Relaxed point defects in CuIr7La16O48 (P-1)

Each is one defect in a periodic cell, named by the atoms that it adds and removes. Nearby atoms may have rearranged, and its site needn't be the most stable one. Unless it was free, the lattice is the bulk crystal's, which may come from another functional.

One interstitial Li atom (Cu2Ir14La32LiO96), relaxed in r2SCAN with the lattice free:
145
Lattice="7.123 -8.2141 -0.019 9.5464 8.2939 -0.026 22.2002 3.3058 15.184" pbc="T T T"
Ir 11.855 -4.055 -0.009
Cu 16.619 0.042 -0.027
O 10.1 -0.553 0.238
O 1.708 -0.594 0.271
O 5.415 -4.703 0.397
O 7.396 -2.116 0.429
O 12.399 2.501 0.432
O 6.524 3.544 0.442
O 8.671 6.389 0.402
O 4.035 2.467 0.471
La 9.187 -6.778 1.691
O 11.643 -3.396 1.726
La 10.457 1.461 1.743
O 12.901 4.783 1.7
O 8.297 0.39 1.772
O 16.576 0.476 1.759
La 10.711 6.006 1.822
O 8.4 -4.441 1.93
La 5.639 -2.643 1.921
La 14.024 -2.648 1.854
La 9.415 -2.151 1.867
O 13.172 -0.367 1.935
La 6.233 1.592 1.876
La 14.524 1.672 1.853
O 4.819 -0.375 1.961
O 9.686 3.77 1.969
O 14.46 -4.824 3.297
O 10.859 -0.667 3.312
O 19.183 -0.644 3.266
O 15.642 3.446 3.311
O 15.852 -2.418 3.422
O 12.295 1.703 3.41
O 20.588 1.763 3.374
O 17.024 5.862 3.458
Ir 20.947 -0.068 3.74
Ir 17.44 3.985 3.748
Ir 12.651 -0.143 3.757
Ir 9.133 3.928 3.78
O 13.038 -2.024 4.129
O 9.493 2.061 4.125
O 17.811 2.119 4.069
O 14.472 0.35 4.226
O 19.225 4.511 4.223
O 14.222 6.269 4.17
O 15.656 8.63 4.228
O 10.909 4.45 4.29
O 15.683 -4.095 5.586
La 19.29 -2.077 5.609
O 12.129 0.026 5.599
O 20.41 0.109 5.571
La 15.719 2.03 5.617
La 24.051 2.075 5.598
O 16.91 4.154 5.586
La 20.508 6.174 5.595
La 14.861 -1.807 5.693
O 17.147 -0.949 5.736
La 11.31 2.292 5.711
La 19.612 2.368 5.674
O 21.91 3.198 5.733
La 16.066 6.45 5.708
O 18.364 7.295 5.742
O 13.588 3.155 5.763
O 21.381 -2.783 7.087
O 17.812 1.328 7.076
O 26.158 1.359 7.059
O 22.592 5.468 7.069
O 18.822 -3.848 7.218
O 15.253 0.26 7.215
O 23.597 0.302 7.196
O 20.025 4.414 7.208
Ir 20.611 -4.487 7.57
Ir 17.048 -0.378 7.559
Ir 21.814 3.769 7.559
Ir 18.269 7.873 7.563
O 18.837 -1.018 7.911
O 15.283 3.089 7.934
O 23.609 3.126 7.907
O 20.058 7.228 7.914
O 16.278 -2.083 8.042
O 21.048 2.069 8.044
O 12.725 2.02 8.072
O 17.491 6.174 8.054
O 20.512 -3.917 9.393
La 22.798 -3.059 9.436
O 16.948 0.194 9.385
O 25.296 0.23 9.37
La 19.227 1.056 9.437
La 27.594 1.06 9.429
O 21.719 4.347 9.38
La 24.017 5.192 9.414
La 18.369 -2.788 9.52
O 21.976 -0.771 9.543
La 14.817 1.318 9.531
La 23.155 1.353 9.505
O 18.408 3.323 9.549
O 26.795 3.32 9.532
La 19.574 5.469 9.527
O 23.173 7.489 9.536
O 23.188 -5.216 10.903
O 19.627 -1.102 10.858
O 27.981 -1.083 10.88
O 24.427 3.012 10.894
O 24.621 -2.842 11
O 21.043 1.287 11.024
O 29.395 1.31 11.034
O 25.861 5.374 10.952
Ir 21.403 -0.58 11.368
Ir 17.885 3.492 11.391
Ir 26.259 3.497 11.363
Ir 22.643 7.657 11.374
O 21.808 -2.448 11.707
O 18.242 1.645 11.738
O 26.618 1.665 11.729
O 23.058 5.781 11.664
O 23.199 -0.041 11.832
O 19.677 4.016 11.836
O 28.023 4.072 11.837
O 24.441 8.197 11.811
O 29.259 -0.424 13.199
La 32.682 1.756 13.25
O 25.717 3.724 13.187
O 34.034 3.795 13.168
La 24.897 5.991 13.227
La 33.182 6.076 13.249
O 30.396 7.872 13.153
La 28.244 -2.715 13.263
La 24.304 1.757 13.272
O 30.629 2.953 13.344
La 29.371 5.637 13.3
O 26.017 -1.47 13.403
La 28.473 1.912 13.438
O 22.24 2.958 13.376
O 27.182 6.86 13.422
La 29.625 10.182 13.379
O 30.264 -2.75 14.7
O 32.245 -0.162 14.732
O 26.501 0.881 14.677
O 34.806 0.928 14.671
O 31.412 5.253 14.72
O 33.558 8.099 14.681
O 28.829 3.942 14.877
O 37.106 3.982 14.865
Ir 25.804 -0.81 15.138
Cu 30.587 3.386 15.13
Li 29.93 -0.78 15.157
